Relaxed surfaces of Co5Pt4 (P4/mmm)

Miller indices refer to the conventional cell with roughly a = 8.0 Å, c = 3.7 Å. A slab's termination, or an adsorbate's site, needn't be the most stable one. Unless it was free, the lattice is the bulk crystal's, which may come from another functional.

A (301) slab (40 Co and 32 Pt atoms, net moment 94.9 μB), relaxed in r2SCAN:
72
Lattice="7.9939 0 0 0 13.6512 0 0 0 20.8579" pbc="T T F"
Co 1.358 0.703 7.249
Co 3.997 0.7 7.204
Co 6.636 0.703 7.249
Pt 2.628 3.005 7.151
Pt 5.365 3.005 7.151
Pt 0 7.508 7.19
Pt 2.655 7.551 7.204
Pt 5.339 7.551 7.204
Pt 0 12.136 7.154
Pt 2.664 12.113 7.168
Pt 5.33 12.113 7.168
Co 0 3.015 7.316
Co 1.238 5.202 7.339
Co 3.997 5.219 7.284
Co 6.756 5.202 7.339
Co 1.301 9.775 7.291
Co 3.997 9.782 7.289
Co 6.693 9.775 7.291
Pt 0 1.433 9.33
Co 1.244 3.738 9.252
Co 3.997 3.693 9.268
Co 6.75 3.738 9.252
Co 0 5.947 9.324
Co 3.997 8.208 9.349
Co 1.305 12.792 9.309
Co 3.997 12.789 9.307
Co 6.689 12.792 9.309
Pt 2.662 1.442 9.362
Pt 5.332 1.442 9.362
Pt 2.624 5.959 9.354
Pt 5.37 5.959 9.354
Co 1.238 8.157 9.393
Co 6.755 8.157 9.393
Pt 0 10.502 9.404
Pt 2.657 10.517 9.367
Pt 5.337 10.517 9.367
Co 1.305 2.158 11.549
Co 6.689 2.158 11.549
Pt 0 4.448 11.454
Pt 2.657 4.433 11.491
Pt 5.337 4.433 11.491
Co 3.997 6.742 11.509
Co 1.238 6.794 11.465
Co 6.755 6.794 11.465
Co 0 9.004 11.533
Pt 2.624 8.991 11.504
Pt 5.37 8.991 11.504
Pt 0 13.517 11.528
Pt 2.662 13.509 11.496
Pt 5.332 13.509 11.496
Co 3.997 2.161 11.551
Co 1.244 11.212 11.606
Co 6.75 11.212 11.606
Co 3.997 11.257 11.59
Co 1.238 9.749 13.519
Co 6.756 9.749 13.519
Co 0 11.935 13.542
Co 1.358 0.596 13.609
Co 6.636 0.596 13.609
Co 1.301 5.176 13.567
Co 3.997 5.169 13.569
Co 6.693 5.176 13.567
Co 3.997 9.732 13.574
Co 3.997 0.599 13.654
Pt 0 2.814 13.704
Pt 2.664 2.837 13.69
Pt 5.33 2.837 13.69
Pt 0 7.442 13.668
Pt 2.655 7.399 13.654
Pt 5.339 7.399 13.654
Pt 2.628 11.945 13.707
Pt 5.365 11.945 13.707

A (301) slab with O added as an adsorbate (40 Co, 1 O and 32 Pt atoms, net moment 95.2 μB), relaxed in r2SCAN with the first 36 atoms held:
73
Lattice="7.9939 0 0 0 13.6512 0 0 0 20.8579" pbc="T T F"
Pt 2.628 3.005 5.901
Pt 5.365 3.005 5.901
Pt 0 7.508 5.94
Pt 0 12.136 5.904
Pt 2.664 12.113 5.918
Pt 5.33 12.113 5.918
Co 1.358 0.703 5.999
Co 3.997 0.7 5.954
Co 6.636 0.703 5.999
Co 3.997 5.219 6.034
Pt 2.655 7.551 5.954
Pt 5.339 7.551 5.954
Co 1.301 9.775 6.041
Co 3.997 9.782 6.039
Co 6.693 9.775 6.041
Co 0 3.015 6.066
Co 1.238 5.202 6.089
Co 6.756 5.202 6.089
Co 1.244 3.738 8.002
Co 3.997 3.693 8.018
Co 6.75 3.738 8.002
Pt 0 1.433 8.08
Pt 2.662 1.442 8.112
Pt 5.332 1.442 8.112
Co 0 5.947 8.074
Pt 2.624 5.959 8.104
Pt 5.37 5.959 8.104
Co 1.238 8.157 8.143
Co 3.997 8.208 8.099
Co 6.755 8.157 8.143
Pt 2.657 10.517 8.117
Pt 5.337 10.517 8.117
Co 1.305 12.792 8.059
Co 3.997 12.789 8.057
Co 6.689 12.792 8.059
Pt 0 10.502 8.154
Pt 2.659 4.427 10.234
Pt 5.335 4.427 10.234
Pt 0 4.453 10.186
Co 3.997 6.745 10.248
Co 1.238 6.793 10.213
Co 6.756 6.793 10.213
Pt 2.625 8.987 10.246
Pt 5.369 8.987 10.246
Co 1.285 2.146 10.323
Co 6.708 2.146 10.323
Co 3.997 2.159 10.297
Co 0 9.005 10.284
Co 3.997 11.263 10.309
Pt 0 13.485 10.251
Pt 2.654 13.527 10.271
Pt 5.34 13.527 10.271
Co 1.235 11.211 10.364
Co 6.758 11.211 10.364
Co 1.339 5.191 12.308
Co 3.997 5.178 12.311
Co 6.655 5.191 12.308
Co 1.234 9.724 12.259
Co 3.997 9.694 12.333
Co 6.76 9.724 12.259
Co 1.369 0.636 12.448
Co 3.997 0.594 12.381
Co 6.625 0.636 12.448
Pt 2.67 2.848 12.44
Pt 5.323 2.848 12.44
Pt 0 2.939 12.448
Pt 0 7.428 12.42
Pt 2.654 7.404 12.408
Pt 5.34 7.404 12.408
Co 0 11.891 12.369
Pt 2.656 11.889 12.423
Pt 5.338 11.889 12.423
O 0 13.465 13.411

A (301) slab with O added as an adsorbate (40 Co, 1 O and 32 Pt atoms, net moment 95.2 μB), relaxed in r2SCAN with the first 36 atoms held:
73
Lattice="7.9939 0 0 0 13.6512 0 0 0 20.8579" pbc="T T F"
Pt 2.628 3.005 5.901
Pt 5.365 3.005 5.901
Pt 0 7.508 5.94
Pt 0 12.136 5.904
Pt 2.664 12.113 5.918
Pt 5.33 12.113 5.918
Co 1.358 0.703 5.999
Co 3.997 0.7 5.954
Co 6.636 0.703 5.999
Co 3.997 5.219 6.034
Pt 2.655 7.551 5.954
Pt 5.339 7.551 5.954
Co 1.301 9.775 6.041
Co 3.997 9.782 6.039
Co 6.693 9.775 6.041
Co 0 3.015 6.066
Co 1.238 5.202 6.089
Co 6.756 5.202 6.089
Co 1.244 3.738 8.002
Co 3.997 3.693 8.018
Co 6.75 3.738 8.002
Pt 0 1.433 8.08
Pt 2.662 1.442 8.112
Pt 5.332 1.442 8.112
Co 0 5.947 8.074
Pt 2.624 5.959 8.104
Pt 5.37 5.959 8.104
Co 1.238 8.157 8.143
Co 3.997 8.208 8.099
Co 6.755 8.157 8.143
Pt 2.657 10.517 8.117
Pt 5.337 10.517 8.117
Co 1.305 12.792 8.059
Co 3.997 12.789 8.057
Co 6.689 12.792 8.059
Pt 0 10.502 8.154
Pt 2.639 4.421 10.23
Pt 5.317 4.419 10.226
Pt 7.976 4.445 10.193
Co 3.994 6.739 10.241
Co 1.206 6.791 10.176
Co 6.723 6.792 10.212
Co 7.983 8.967 10.226
Pt 2.651 13.53 10.239
Pt 5.334 13.522 10.241
Co 1.277 2.162 10.306
Co 3.996 2.171 10.296
Co 6.688 2.167 10.297
Pt 2.601 8.989 10.264
Pt 5.358 9.002 10.275
Co 1.24 11.213 10.342
Co 6.767 11.206 10.347
Co 3.974 11.261 10.304
Pt 7.987 13.5 10.279
Co 1.335 0.617 12.348
Co 1.315 5.146 12.348
Co 4.003 5.132 12.337
Co 6.677 5.15 12.338
Co 3.968 9.72 12.337
Co 4.018 0.607 12.392
Co 6.683 0.594 12.376
Pt 2.668 2.836 12.439
Pt 5.34 2.827 12.444
Pt 2.653 7.348 12.378
Pt 5.315 7.35 12.398
Pt 7.987 7.368 12.37
Co 1.374 9.725 12.383
Co 6.651 9.657 12.391
Pt 5.34 11.948 12.405
Pt 2.648 11.992 12.422
Co 7.962 12.022 12.379
Pt 0.002 2.833 12.473
O 7.99 10.456 13.404
